Relaxed structures from a DFT study of these cases:
- a 2-atom Ir cluster on α-cristobalite SiO2(101) with 2.4 OSiMe3 and 2.4 OH per nm²
- a single Ir adatom on α-cristobalite SiO2(101) with 2.4 OSiMe3 and 2.4 OH per nm²
- a 3-atom Ir cluster on α-cristobalite SiO2(101) with 2.4 OSiMe3 and 2.4 OH per nm²
- a 4-atom Ir cluster on α-cristobalite SiO2(101) with 2.4 OSiMe3 and 2.4 OH per nm²
- a 5-atom Ir cluster on α-cristobalite SiO2(101) with 2.4 OSiMe3 and 2.4 OH per nm²
- a 6-atom Ir cluster on α-cristobalite SiO2(101) with 2.4 OSiMe3 and 2.4 OH per nm²

They can include metastable forms and reference structures, such as a clean host or a free molecule. Learned potentials proposed many of the starting structures, and made any amorphous part.

A slab (C12H48Ir6O64Si36, net moment 6 μB), relaxed in rev-vdW-DF2 with the first 40 atoms held:
166
Lattice="12.8567 0 0 -2.0524 12.6918 0 0 0 30.6" pbc="T T F"
H 7.08 2.814 2
H 3.353 5.987 2
H -0.375 9.16 2
H 8.755 12.333 2
H 1.73 0.184 2.474
H 10.859 3.357 2.474
H 7.132 6.53 2.474
H 3.405 9.703 2.474
O 5.86 1.102 3.332
O 2.133 4.275 3.332
O 11.262 7.448 3.332
O 7.535 10.621 3.332
Si 6.589 2.542 3.355
Si 2.862 5.715 3.355
Si -0.866 8.888 3.355
Si 8.264 12.061 3.355
Si 2.254 0.294 3.843
O 9.266 0.518 3.774
Si 11.383 3.467 3.843
O 5.539 3.691 3.774
Si 7.656 6.64 3.843
O 1.812 6.864 3.774
Si 3.929 9.813 3.843
O 10.942 10.037 3.774
O 0 2.816 3.898
O 9.129 5.989 3.898
O 5.402 9.162 3.898
O 1.675 12.335 3.898
Si 5.232 0.017 4.345
O 2.383 1.84 4.29
Si 1.505 3.19 4.345
O 11.512 5.013 4.29
Si 10.634 6.363 4.345
O 7.785 8.186 4.29
Si 6.907 9.536 4.345
O 4.058 11.358 4.29
O 7.806 2.577 4.414
O 4.078 5.75 4.414
O 0.351 8.923 4.414
O 9.48 12.096 4.414
Si 9.103 1.719 4.848
O 10.418 2.672 4.893
Si 5.378 4.889 4.866
O 6.689 5.849 4.892
Si 1.647 8.062 4.86
O 2.965 9.011 4.893
Si 10.781 11.229 4.876
O -0.768 12.192 4.892
O 5.267 0.636 5.848
O 1.581 3.845 5.833
O 10.685 6.994 5.85
O 6.92 10.162 5.862
O 8.849 1.105 6.322
O 1.378 7.469 6.346
O 5.185 4.287 6.362
O 10.605 10.613 6.379
O 0.346 1.983 7.194
Si 4.761 0.264 7.349
Si 1.045 3.446 7.309
O 9.428 5.188 7.271
Si 10.173 6.633 7.348
O 5.732 8.331 7.309
O 2.046 11.47 7.306
Si 6.421 9.803 7.371
O 11.037 0.539 7.717
O 3.549 6.873 7.728
Si 9.56 1.209 7.774
O 3.656 1.365 7.806
O -0.078 4.519 7.785
Si 2.068 7.538 7.815
O 9.118 7.761 7.85
O 7.304 3.743 7.917
Si 5.806 4.373 7.863
Si -1.614 10.745 7.878
O 5.336 10.878 7.935
O -0.138 10.084 7.97
Si 12.514 0.957 8.253
O 9.742 2.754 8.258
Si 8.836 4.104 8.333
Si 5.011 7.274 8.317
O -1.5 12.305 8.319
O 6.012 0.365 8.382
O 2.242 3.491 8.402
O 5.914 5.919 8.385
O 11.4 6.635 8.417
O 2.23 9.056 8.37
O 7.662 9.849 8.427
Si 1.393 10.466 8.42
O 8.639 0.401 8.818
O 1.157 6.678 8.849
Si 3.519 2.586 8.868
O 4.849 3.529 8.861
Si -0.17 5.736 8.857
Si 8.926 8.964 8.927
O 10.265 9.933 8.929
Si 5.232 12.19 8.904
O 12.448 1.649 9.748
H 12.017 2.521 9.823
O 4.926 7.86 9.842
O 1.556 11.196 9.848
O 8.991 4.635 9.869
H 4.405 8.671 9.978
H 8.34 5.277 10.203
O -0.327 5.112 10.35
O 3.279 2.025 10.362
O 8.729 8.392 10.424
O 5.084 11.815 10.472
H 7.381 2.318 10.645
H 6.643 6.127 10.673
H 1.007 10.981 10.653
H -0.332 8.096 10.839
H 10.787 7.649 10.891
H 5.729 1.775 10.995
H 6.253 9.857 11.189
H 9.743 0.959 11.251
H 3.5 4.981 11.325
Ir 10.483 10.969 11.276
C 6.749 1.822 11.399
C -1.127 7.601 11.441
H 0.731 3.308 11.59
H 5.003 4.135 11.736
C 7.047 6.351 11.67
Si 7.445 0.128 11.795
Si -0.496 5.888 11.834
Si 7.853 8.04 11.829
Ir 0.658 0.423 11.89
Si 3.092 2.583 11.916
C 3.945 4.247 12.015
H 7.719 5.545 12.009
H 1.843 6.685 11.985
C 9.283 0.382 12.067
C 6.609 9.389 12.115
H 7.769 12.109 12.145
H 6.748 2.463 12.295
C 1.278 2.732 12.347
H 10.213 4.763 12.316
H 6.179 6.33 12.348
Ir -0.53 9.851 12.338
H 4.209 0.456 12.529
H -1.296 8.069 12.473
C 1.131 6.226 12.689
H 5.735 9 12.659
H 7.079 10.166 12.735
H 0.532 1.903 12.818
C 11.18 4.845 12.834
H 9.432 0.94 13.007
H 11.568 3.824 12.971
H 3.901 4.667 13.032
H 3.643 11.544 13.044
Ir 0.402 11.976 13.048
C 3.881 1.362 13.102
H 1.614 5.361 13.153
H 1.249 3.306 13.295
H 9.636 7.077 13.31
C 8.962 7.943 13.323
C 4.615 12.001 13.286
Ir 9.875 11.926 13.434
H 0.939 6.971 13.48
H 9.553 8.86 13.479
H 4.794 1.711 13.609
H 5.269 11.208 13.675
H 11.012 5.274 13.833
H 3.177 1.095 13.94
H 6.511 0.035 14.099
H 8.299 7.827 14.198
Ir -1.214 10.87 14.503
